Relaxed surfaces of VIn3O6 (Ia-3)

Miller indices refer to the conventional cell with roughly a = 10.0 Å. A slab's termination, or an adsorbate's site, needn't be the most stable one. Unless it was free, the lattice is the bulk crystal's, which may come from another functional.

A (111) slab with CO added as an adsorbate (CIn48O97V16, net moment 4 μB), relaxed in r2SCAN+U with the first 46 atoms held:
162
Lattice="14.12 0 0 7.06 12.2283 0 0 0 25.2237" pbc="T T F"
O 17.604 7.93 6.04
O 16.059 5.139 6.053
O 5.165 5.22 6.06
O 3.756 2.092 6.338
O 14.051 7.931 6.332
O 6.898 8.314 6.343
O 10.798 8.123 6.475
O 8.707 11.033 6.48
O 12.274 11.404 6.474
O 6.785 1.867 6.613
O 12.347 5.411 6.605
O 19.715 11.061 6.572
In 3.332 0.098 6.797
In 8.841 8.94 6.798
In 12.537 9.298 6.794
V 17.645 6.11 6.889
In 15.897 8.792 6.937
In 2.081 3.248 6.956
In 6.727 6.288 6.967
In 5.288 3.349 7.091
In 14.373 5.967 7.081
In 19.157 9.018 7.071
V 6.931 0.026 7.188
V 10.677 6.205 7.181
V 7.105 12.09 7.173
In 8.502 2.844 7.347
In 12.333 3.434 7.344
In 17.994 12.031 7.326
O 9.047 0.72 7.43
O 12.491 1.342 7.426
O 10.226 4.034 7.411
O 1.467 1.235 7.503
O 8.782 6.76 7.509
O 14.456 10.337 7.513
O 14.38 3.854 7.941
O 7.112 4.405 7.949
O 17.353 10.048 7.867
O 3.571 4.324 8.065
O 5.048 7.049 8.073
O 16.075 6.968 8.059
O 8.999 9.302 8.908
O 12.118 9.273 8.9
O 10.627 12.012 8.906
O 6.835 0.234 9.105
O 10.906 6.194 9.094
O 6.979 11.903 9.09
O 5.542 2.811 9.429
O 13.769 6.003 9.408
O 19.488 9.538 9.396
O 8.664 2.765 9.483
O 12.182 3.327 9.482
O 17.982 12.166 9.48
In 8.894 0.696 9.744
In 1.78 0.761 9.693
In 12.596 1.214 9.732
In 10.282 4.176 9.739
In 9.041 7.272 9.702
In 13.888 10.312 9.695
V 7.014 4.051 9.933
V 14.115 4.118 9.926
V 10.587 10.191 9.891
V 17.678 10.153 9.938
In 5.038 0.9 10.135
In 3.802 3.971 10.122
In 15.624 6.955 10.103
In 5.243 7.44 10.115
In 12.377 7.419 10.116
In 7.287 10.026 10.122
O 14.441 2.127 10.419
O 16.001 4.835 10.431
O 5.469 5.347 10.414
O 8.588 5.324 10.431
O 17.306 8.249 10.425
O 15.806 10.886 10.466
O 14.16 8.497 10.714
O 3.199 1.912 10.775
O 7.322 7.933 10.762
O 10.567 8.361 10.893
O 9.021 11.118 10.88
O 12.183 11.088 10.897
O 12.187 1.079 11.822
O 9.009 1.161 11.841
O 10.594 3.851 11.842
O 6.992 3.731 11.948
O 13.835 4.289 11.951
O 17.96 10.318 12.03
O 5.376 1.337 12.301
O 3.823 4.044 12.314
O 12.605 6.901 12.274
O 15.645 6.913 12.313
O 5.15 7.428 12.29
O 6.745 10.103 12.285
In 13.888 2.188 12.588
In 8.787 4.812 12.6
In 15.918 4.8 12.618
In 5.518 5.29 12.604
In 17.355 8.286 12.629
In 16.143 11.332 12.619
V 10.588 2.037 12.834
V 3.487 2.06 12.796
V 7.053 8.112 12.789
V 14.165 8.165 12.804
In 7.285 1.929 13.035
In 12.134 4.952 13.018
In 10.904 8.049 12.987
In 8.587 10.995 12.984
In 12.304 11.519 12.996
In 19.409 11.47 13.036
O 8.993 8.888 13.24
O 10.268 12.219 13.243
O 1.67 2.716 13.298
O 7.387 6.217 13.288
O 12.57 9.435 13.251
O 15.591 9.428 13.363
O 14.221 0.313 13.638
O 10.269 6.036 13.612
O 14.364 12.006 13.636
O 10.574 0.263 13.827
O 12.168 2.893 13.805
O 9.002 2.995 13.829
O 16.097 5.191 14.67
O 5.095 5.267 14.661
O 17.602 7.901 14.664
O 3.837 2.162 14.779
O 6.794 8.37 14.772
O 14.085 7.83 14.875
O 6.705 1.89 15.231
O 12.39 5.445 15.18
O 19.716 10.994 15.224
O 10.955 8.194 15.296
O 8.681 10.874 15.321
O 12.14 11.495 15.297
In 3.189 0.177 15.381
In 8.843 8.786 15.377
In 12.69 9.377 15.407
V 14.087 0.126 15.548
V 10.5 6.01 15.527
In 2.007 3.216 15.636
In 6.796 6.261 15.638
V 14.256 12.206 15.558
In 15.883 8.883 15.656
In 5.275 3.435 15.768
In 14.425 5.948 15.812
V 17.642 6.123 15.841
In 19.097 8.981 15.767
In 8.629 2.942 15.932
In 12.334 3.278 15.916
In 17.855 12.142 15.934
O 1.485 1.178 16.121
O 8.831 6.807 16.104
O 10.381 4.105 16.247
O 14.386 10.384 16.169
O 8.911 0.837 16.251
O 12.485 1.192 16.255
O 14.27 3.904 16.404
O 7.114 4.305 16.394
O 17.424 10.145 16.383
O 3.567 4.257 16.671
O 16.062 6.994 16.694
O 5.123 7.095 16.675
C 13.949 6.403 18.373
O 14.276 6.411 19.448

A (111) slab with CO added as an adsorbate (CIn48O97V16, net moment 4 μB), relaxed in r2SCAN+U with the first 46 atoms held:
162
Lattice="14.12 0 0 7.06 12.2283 0 0 0 25.2237" pbc="T T F"
O 17.604 7.93 6.04
O 16.059 5.139 6.053
O 5.165 5.22 6.06
O 3.756 2.092 6.338
O 14.051 7.931 6.332
O 6.898 8.314 6.343
O 10.798 8.123 6.475
O 8.707 11.033 6.48
O 12.274 11.404 6.474
O 6.785 1.867 6.613
O 12.347 5.411 6.605
O 19.715 11.061 6.572
In 3.332 0.098 6.797
In 8.841 8.94 6.798
In 12.537 9.298 6.794
V 17.645 6.11 6.889
In 15.897 8.792 6.937
In 2.081 3.248 6.956
In 6.727 6.288 6.967
In 5.288 3.349 7.091
In 14.373 5.967 7.081
In 19.157 9.018 7.071
V 6.931 0.026 7.188
V 10.677 6.205 7.181
V 7.105 12.09 7.173
In 8.502 2.844 7.347
In 12.333 3.434 7.344
In 17.994 12.031 7.326
O 9.047 0.72 7.43
O 12.491 1.342 7.426
O 10.226 4.034 7.411
O 1.467 1.235 7.503
O 8.782 6.76 7.509
O 14.456 10.337 7.513
O 14.38 3.854 7.941
O 7.112 4.405 7.949
O 17.353 10.048 7.867
O 3.571 4.324 8.065
O 5.048 7.049 8.073
O 16.075 6.968 8.059
O 8.999 9.302 8.908
O 12.118 9.273 8.9
O 10.627 12.012 8.906
O 6.835 0.234 9.105
O 10.906 6.194 9.094
O 6.979 11.903 9.09
O 5.543 2.811 9.428
O 13.77 6 9.411
O 19.489 9.538 9.397
O 8.665 2.765 9.483
O 12.183 3.326 9.482
O 17.984 12.167 9.481
In 8.895 0.695 9.743
In 1.778 0.761 9.693
In 12.597 1.214 9.737
In 10.283 4.176 9.738
In 9.041 7.272 9.701
In 13.89 10.31 9.692
V 7.016 4.052 9.933
V 14.114 4.113 9.929
V 10.587 10.191 9.891
V 17.68 10.154 9.94
In 5.038 0.899 10.13
In 3.806 3.972 10.119
In 15.625 6.954 10.102
In 5.243 7.441 10.115
In 12.377 7.417 10.114
In 7.287 10.028 10.124
O 14.44 2.123 10.428
O 16.003 4.833 10.425
O 5.472 5.349 10.413
O 8.587 5.325 10.43
O 17.307 8.25 10.426
O 15.808 10.884 10.464
O 14.16 8.496 10.712
O 3.2 1.912 10.773
O 7.323 7.935 10.764
O 10.567 8.36 10.893
O 9.02 11.121 10.883
O 12.184 11.087 10.893
O 12.18 1.086 11.828
O 9.008 1.157 11.839
O 10.595 3.856 11.841
O 6.994 3.732 11.949
O 13.84 4.283 11.956
O 17.966 10.321 12.034
O 5.376 1.335 12.297
O 3.827 4.043 12.311
O 12.606 6.9 12.274
O 15.646 6.91 12.311
O 5.151 7.428 12.292
O 6.744 10.107 12.289
In 13.887 2.177 12.609
In 8.789 4.814 12.599
In 15.919 4.794 12.605
In 5.521 5.292 12.603
In 17.356 8.289 12.629
In 16.146 11.331 12.617
V 10.587 2.04 12.833
V 3.492 2.058 12.788
V 7.055 8.116 12.789
V 14.168 8.164 12.8
In 7.287 1.927 13.029
In 12.136 4.954 13.018
In 10.903 8.051 12.985
In 8.574 11.012 12.988
In 12.309 11.515 12.987
In 19.412 11.479 13.053
O 8.995 8.9 13.241
O 12.571 9.432 13.248
O 10.271 12.216 13.241
O 1.676 2.709 13.302
O 7.391 6.22 13.288
O 15.59 9.426 13.361
O 10.273 6.037 13.613
O 14.362 12.005 13.632
O 14.198 0.312 13.681
O 10.565 0.26 13.829
O 12.166 2.906 13.806
O 9.006 2.992 13.826
O 16.111 5.185 14.653
O 5.098 5.271 14.66
O 17.599 7.899 14.666
O 3.845 2.162 14.773
O 6.796 8.367 14.774
O 14.086 7.824 14.871
O 6.704 1.89 15.222
O 12.393 5.453 15.199
O 19.713 10.977 15.231
O 10.957 8.194 15.295
O 8.701 10.867 15.333
O 12.15 11.492 15.293
In 3.212 0.178 15.373
In 8.846 8.779 15.373
In 12.694 9.372 15.402
V 10.497 6.011 15.531
V 14.132 0.036 15.637
In 2.013 3.212 15.618
In 6.796 6.262 15.64
V 14.253 12.204 15.555
In 15.88 8.878 15.663
In 5.28 3.436 15.762
In 14.448 5.934 15.787
V 17.643 6.115 15.836
In 19.092 8.974 15.769
In 8.628 2.94 15.929
In 12.325 3.282 15.916
In 17.839 12.142 15.932
O 1.509 1.172 16.115
O 8.83 6.809 16.113
O 10.37 4.113 16.242
O 14.386 10.381 16.166
O 8.894 0.834 16.255
O 12.425 1.21 16.271
O 14.274 3.9 16.382
O 7.114 4.305 16.394
O 17.42 10.142 16.39
O 3.569 4.254 16.661
O 16.049 6.983 16.686
O 5.12 7.091 16.679
C 20.993 11.965 17.829
O 20.835 12.004 18.944

A (111) slab with CO added as an adsorbate (CIn48O97V16, net moment 4 μB), relaxed in r2SCAN+U with the first 46 atoms held:
162
Lattice="14.12 0 0 7.06 12.2283 0 0 0 25.2237" pbc="T T F"
O 17.604 7.93 6.04
O 16.059 5.139 6.053
O 5.165 5.22 6.06
O 3.756 2.092 6.338
O 14.051 7.931 6.332
O 6.898 8.314 6.343
O 10.798 8.123 6.475
O 8.707 11.033 6.48
O 12.274 11.404 6.474
O 6.785 1.867 6.613
O 12.347 5.411 6.605
O 19.715 11.061 6.572
In 3.332 0.098 6.797
In 8.841 8.94 6.798
In 12.537 9.298 6.794
V 17.645 6.11 6.889
In 15.897 8.792 6.937
In 2.081 3.248 6.956
In 6.727 6.288 6.967
In 5.288 3.349 7.091
In 14.373 5.967 7.081
In 19.157 9.018 7.071
V 6.931 0.026 7.188
V 10.677 6.205 7.181
V 7.105 12.09 7.173
In 8.502 2.844 7.347
In 12.333 3.434 7.344
In 17.994 12.031 7.326
O 9.047 0.72 7.43
O 12.491 1.342 7.426
O 10.226 4.034 7.411
O 1.467 1.235 7.503
O 8.782 6.76 7.509
O 14.456 10.337 7.513
O 14.38 3.854 7.941
O 7.112 4.405 7.949
O 17.353 10.048 7.867
O 3.571 4.324 8.065
O 5.048 7.049 8.073
O 16.075 6.968 8.059
O 8.999 9.302 8.908
O 12.118 9.273 8.9
O 10.627 12.012 8.906
O 6.835 0.234 9.105
O 10.906 6.194 9.094
O 6.979 11.903 9.09
O 5.543 2.811 9.427
O 13.77 6 9.411
O 19.49 9.538 9.396
O 8.665 2.765 9.483
O 12.183 3.326 9.482
O 17.984 12.166 9.48
In 8.895 0.695 9.742
In 1.778 0.761 9.693
In 12.597 1.214 9.736
In 10.283 4.176 9.737
In 9.041 7.272 9.701
In 13.89 10.311 9.692
V 7.016 4.052 9.933
V 14.115 4.114 9.929
V 10.587 10.191 9.891
V 17.68 10.154 9.94
In 5.038 0.899 10.129
In 3.806 3.972 10.119
In 15.625 6.954 10.102
In 5.243 7.442 10.115
In 12.378 7.418 10.113
In 7.288 10.028 10.124
O 14.44 2.123 10.428
O 16.003 4.833 10.425
O 5.472 5.349 10.413
O 8.587 5.325 10.429
O 17.307 8.25 10.426
O 15.808 10.884 10.464
O 14.161 8.496 10.711
O 3.2 1.912 10.772
O 7.323 7.935 10.764
O 10.567 8.36 10.892
O 9.02 11.12 10.883
O 12.184 11.087 10.893
O 12.18 1.086 11.826
O 9.008 1.158 11.838
O 10.594 3.856 11.84
O 6.994 3.732 11.948
O 13.839 4.283 11.955
O 17.966 10.322 12.033
O 5.377 1.335 12.296
O 3.827 4.043 12.311
O 12.606 6.9 12.273
O 15.646 6.91 12.31
O 5.151 7.429 12.291
O 6.744 10.107 12.289
In 13.888 2.177 12.608
In 8.789 4.814 12.598
In 15.919 4.794 12.604
In 5.521 5.293 12.602
In 17.356 8.289 12.628
In 16.146 11.331 12.617
V 10.587 2.04 12.832
V 3.492 2.058 12.788
V 7.055 8.117 12.789
V 14.168 8.164 12.799
In 7.287 1.927 13.029
In 12.136 4.954 13.017
In 10.903 8.051 12.984
In 8.574 11.013 12.988
In 12.309 11.515 12.987
In 19.412 11.48 13.051
O 8.995 8.901 13.241
O 12.571 9.432 13.247
O 10.27 12.216 13.24
O 1.677 2.71 13.3
O 7.391 6.22 13.287
O 15.59 9.426 13.36
O 10.273 6.037 13.612
O 14.363 12.005 13.631
O 14.198 0.313 13.681
O 10.566 0.26 13.829
O 12.165 2.906 13.804
O 9.006 2.993 13.825
O 16.111 5.185 14.653
O 5.098 5.272 14.66
O 17.599 7.898 14.665
O 3.846 2.163 14.772
O 6.796 8.367 14.774
O 14.085 7.824 14.869
O 6.705 1.891 15.222
O 12.393 5.453 15.197
O 19.714 10.979 15.232
O 10.957 8.194 15.294
O 8.7 10.868 15.335
O 12.15 11.492 15.291
In 3.211 0.178 15.371
In 8.847 8.779 15.372
In 12.694 9.373 15.401
V 10.498 6.01 15.53
V 14.129 0.037 15.639
In 2.013 3.213 15.618
In 6.796 6.262 15.64
V 14.255 12.204 15.554
In 15.879 8.878 15.66
In 5.28 3.436 15.761
In 14.448 5.934 15.786
V 17.643 6.116 15.835
In 19.091 8.974 15.767
In 8.628 2.94 15.928
In 12.326 3.281 15.914
In 17.84 12.142 15.932
O 1.508 1.173 16.113
O 8.831 6.808 16.112
O 10.371 4.112 16.241
O 14.386 10.381 16.165
O 8.896 0.835 16.254
O 12.427 1.211 16.268
O 14.274 3.901 16.384
O 7.114 4.306 16.392
O 17.419 10.143 16.385
O 3.569 4.254 16.66
O 16.049 6.984 16.685
O 5.12 7.092 16.678
C 6.916 11.978 17.834
O 20.934 12.035 18.954

A (111) slab with H2O added as an adsorbate (H2In48O97V16, net moment 4 μB), relaxed in r2SCAN+U with the first 46 atoms held:
163
Lattice="14.12 0 0 7.06 12.2283 0 0 0 25.2237" pbc="T T F"
O 17.604 7.93 6.04
O 16.059 5.139 6.053
O 5.165 5.22 6.06
O 3.756 2.092 6.338
O 14.051 7.931 6.332
O 6.898 8.314 6.343
O 10.798 8.123 6.475
O 8.707 11.033 6.48
O 12.274 11.404 6.474
O 6.785 1.867 6.613
O 12.347 5.411 6.605
O 19.715 11.061 6.572
In 3.332 0.098 6.797
In 8.841 8.94 6.798
In 12.537 9.298 6.794
V 17.645 6.11 6.889
In 15.897 8.792 6.937
In 2.081 3.248 6.956
In 6.727 6.288 6.967
In 5.288 3.349 7.091
In 14.373 5.967 7.081
In 19.157 9.018 7.071
V 6.931 0.026 7.188
V 10.677 6.205 7.181
V 7.105 12.09 7.173
In 8.502 2.844 7.347
In 12.333 3.434 7.344
In 17.994 12.031 7.326
O 9.047 0.72 7.43
O 12.491 1.342 7.426
O 10.226 4.034 7.411
O 1.467 1.235 7.503
O 8.782 6.76 7.509
O 14.456 10.337 7.513
O 14.38 3.854 7.941
O 7.112 4.405 7.949
O 17.353 10.048 7.867
O 3.571 4.324 8.065
O 5.048 7.049 8.073
O 16.075 6.968 8.059
O 8.999 9.302 8.908
O 12.118 9.273 8.9
O 10.627 12.012 8.906
O 6.835 0.234 9.105
O 10.906 6.194 9.094
O 6.979 11.903 9.09
O 5.54 2.81 9.424
O 13.771 6.027 9.428
O 19.484 9.527 9.383
O 8.67 2.761 9.48
O 12.187 3.337 9.477
O 17.987 12.164 9.482
In 8.891 0.683 9.737
In 1.776 0.76 9.695
In 12.592 1.222 9.725
In 10.285 4.172 9.732
In 9.044 7.271 9.701
In 13.882 10.306 9.692
V 7.021 4.042 9.927
V 14.114 4.135 9.923
V 17.675 10.144 9.938
V 10.582 10.191 9.896
In 5.034 0.897 10.128
In 3.805 3.975 10.114
In 15.635 6.972 10.12
In 5.246 7.442 10.108
In 7.283 10.029 10.115
In 12.358 7.42 10.158
O 14.43 2.127 10.425
O 16.008 4.847 10.417
O 8.593 5.317 10.433
O 5.476 5.351 10.412
O 15.806 10.85 10.447
O 17.328 8.234 10.451
O 7.333 7.944 10.749
O 3.192 1.922 10.767
O 14.146 8.503 10.771
O 10.548 8.36 10.926
O 9.039 11.117 10.876
O 12.179 11.084 10.892
O 8.947 1.105 11.819
O 12.127 1.148 11.821
O 10.617 3.837 11.836
O 6.997 3.697 11.93
O 13.838 4.318 11.935
O 17.959 10.316 12.018
O 6.726 10.149 12.231
O 5.359 1.331 12.295
O 3.825 4.046 12.311
O 12.566 6.912 12.322
O 15.685 6.929 12.342
O 5.192 7.418 12.301
In 13.873 2.224 12.585
In 8.802 4.778 12.579
In 15.915 4.809 12.591
In 5.529 5.263 12.589
In 16.128 11.312 12.612
In 17.4 8.28 12.687
V 10.574 2.032 12.829
V 3.476 2.058 12.779
V 7.038 8.102 12.774
V 14.146 8.162 12.828
In 7.278 1.89 13.008
In 12.127 4.962 13.033
In 10.826 8.061 13.047
In 8.566 10.984 12.974
In 12.277 11.507 12.991
In 19.391 11.493 12.994
O 10.256 12.225 13.223
O 1.671 2.73 13.292
O 7.391 6.111 13.313
O 8.874 8.847 13.29
O 12.525 9.429 13.26
O 15.657 9.406 13.398
O 14.203 0.352 13.591
O 10.253 6.017 13.622
O 14.327 11.966 13.637
O 10.516 0.278 13.814
O 9.024 2.937 13.806
O 12.206 2.947 13.827
O 16.049 5.178 14.649
O 5.056 5.29 14.662
O 6.66 8.211 14.698
O 3.822 2.162 14.776
O 17.721 7.9 14.757
O 14.088 7.838 14.855
O 19.68 11.047 15.116
O 6.705 1.883 15.2
O 12.366 5.488 15.241
O 8.645 10.924 15.221
O 10.866 8.247 15.331
O 12.122 11.495 15.318
In 3.168 0.172 15.359
In 12.651 9.367 15.411
V 14.067 0.141 15.5
V 10.468 6.039 15.537
In 6.859 6.178 15.496
V 14.227 12.179 15.546
In 1.956 3.197 15.609
In 8.625 8.842 15.557
In 15.937 8.895 15.648
In 5.252 3.42 15.73
In 14.402 5.941 15.793
V 17.556 6.069 15.782
In 8.621 2.908 15.915
In 12.307 3.284 15.931
In 19.252 9.074 15.901
In 17.842 12.139 15.914
O 1.467 1.178 16.115
O 8.803 6.792 16.09
O 14.391 10.355 16.14
O 10.344 4.095 16.237
O 8.886 0.807 16.255
O 12.464 1.192 16.255
O 14.246 3.915 16.42
O 7.081 4.273 16.385
O 17.483 10.132 16.456
O 3.526 4.265 16.631
O 16.039 6.969 16.67
O 5.107 6.983 16.78
O 7.024 9.222 17.078
H 5.196 6.892 17.734
H 7.154 9.725 17.886

A (111) slab with H2O added as an adsorbate (H2In48O97V16, net moment 4 μB), relaxed in r2SCAN+U with the first 46 atoms held:
163
Lattice="14.12 0 0 7.06 12.2283 0 0 0 25.2237" pbc="T T F"
O 17.604 7.93 6.04
O 16.059 5.139 6.053
O 5.165 5.22 6.06
O 3.756 2.092 6.338
O 14.051 7.931 6.332
O 6.898 8.314 6.343
O 10.798 8.123 6.475
O 8.707 11.033 6.48
O 12.274 11.404 6.474
O 6.785 1.867 6.613
O 12.347 5.411 6.605
O 19.715 11.061 6.572
In 3.332 0.098 6.797
In 8.841 8.94 6.798
In 12.537 9.298 6.794
V 17.645 6.11 6.889
In 15.897 8.792 6.937
In 2.081 3.248 6.956
In 6.727 6.288 6.967
In 5.288 3.349 7.091
In 14.373 5.967 7.081
In 19.157 9.018 7.071
V 6.931 0.026 7.188
V 10.677 6.205 7.181
V 7.105 12.09 7.173
In 8.502 2.844 7.347
In 12.333 3.434 7.344
In 17.994 12.031 7.326
O 9.047 0.72 7.43
O 12.491 1.342 7.426
O 10.226 4.034 7.411
O 1.467 1.235 7.503
O 8.782 6.76 7.509
O 14.456 10.337 7.513
O 14.38 3.854 7.941
O 7.112 4.405 7.949
O 17.353 10.048 7.867
O 3.571 4.324 8.065
O 5.048 7.049 8.073
O 16.075 6.968 8.059
O 8.999 9.302 8.908
O 12.118 9.273 8.9
O 10.627 12.012 8.906
O 6.835 0.234 9.105
O 10.906 6.194 9.094
O 6.979 11.903 9.09
O 5.539 2.809 9.421
O 13.768 6.032 9.436
O 19.486 9.531 9.378
O 8.668 2.762 9.48
O 12.184 3.335 9.477
O 17.986 12.163 9.482
In 8.89 0.683 9.737
In 1.774 0.76 9.695
In 12.59 1.22 9.727
In 10.283 4.174 9.733
In 9.042 7.27 9.699
In 13.88 10.306 9.697
V 7.018 4.042 9.926
V 14.11 4.129 9.925
V 17.677 10.142 9.936
V 10.581 10.192 9.896
In 5.033 0.897 10.125
In 3.803 3.97 10.113
In 15.64 6.963 10.121
In 5.245 7.444 10.105
In 7.283 10.03 10.115
In 12.357 7.421 10.16
O 14.425 2.126 10.428
O 16.001 4.83 10.408
O 8.587 5.318 10.429
O 5.472 5.351 10.41
O 17.331 8.241 10.436
O 15.803 10.852 10.445
O 7.331 7.945 10.745
O 3.191 1.918 10.766
O 14.151 8.505 10.796
O 10.549 8.355 10.922
O 9.039 11.118 10.877
O 12.178 11.085 10.887
O 8.949 1.107 11.818
O 12.124 1.146 11.823
O 10.614 3.846 11.838
O 6.993 3.695 11.928
O 13.832 4.317 11.94
O 17.952 10.314 12.023
O 6.723 10.151 12.228
O 5.355 1.329 12.293
O 3.824 4.041 12.308
O 12.564 6.92 12.338
O 15.723 6.91 12.32
O 5.19 7.419 12.297
In 13.867 2.222 12.594
In 8.797 4.778 12.577
In 15.915 4.806 12.588
In 5.525 5.262 12.586
In 16.123 11.312 12.609
In 17.396 8.273 12.68
V 10.57 2.032 12.83
V 3.474 2.056 12.778
V 7.032 8.104 12.769
V 14.139 8.171 12.824
In 7.275 1.888 13.005
In 12.123 4.965 13.04
In 10.814 8.061 13.049
In 8.56 10.989 12.975
In 12.268 11.509 12.988
In 19.388 11.493 12.999
O 3.191 0 13.226
O 1.667 2.728 13.292
O 7.385 6.111 13.311
O 8.866 8.846 13.286
O 12.48 9.442 13.269
O 15.641 9.395 13.374
O 14.193 0.353 13.607
O 10.242 6.018 13.629
O 14.321 11.962 13.634
O 10.511 0.275 13.814
O 9.017 2.937 13.804
O 12.192 2.947 13.827
O 16.044 5.175 14.649
O 5.044 5.295 14.659
O 6.648 8.211 14.69
O 3.818 2.163 14.775
O 14.054 7.824 14.812
O 17.711 7.904 14.758
O 19.677 11.036 15.114
O 6.699 1.88 15.196
O 12.348 5.485 15.248
O 8.645 10.92 15.209
O 10.849 8.241 15.344
O 12.122 11.5 15.331
In 3.167 0.17 15.364
In 12.633 9.365 15.408
V 14.073 0.109 15.521
V 10.452 6.04 15.545
In 6.85 6.177 15.485
V 14.22 12.177 15.542
In 1.949 3.193 15.605
In 8.612 8.844 15.555
In 15.928 8.893 15.645
In 5.242 3.42 15.727
In 14.388 5.938 15.775
V 17.545 6.069 15.774
In 8.61 2.905 15.914
In 12.295 3.276 15.933
In 19.247 9.075 15.904
In 17.841 12.139 15.917
O 1.465 1.173 16.112
O 8.783 6.799 16.115
O 14.389 10.339 16.119
O 10.33 4.093 16.24
O 8.879 0.803 16.253
O 12.452 1.189 16.259
O 14.236 3.913 16.405
O 7.069 4.274 16.379
O 17.473 10.132 16.448
O 3.518 4.271 16.628
O 16.015 6.976 16.656
O 5.103 6.984 16.798
O 7.023 9.378 17.066
H 5.138 6.841 17.748
H 7.094 9.028 17.958
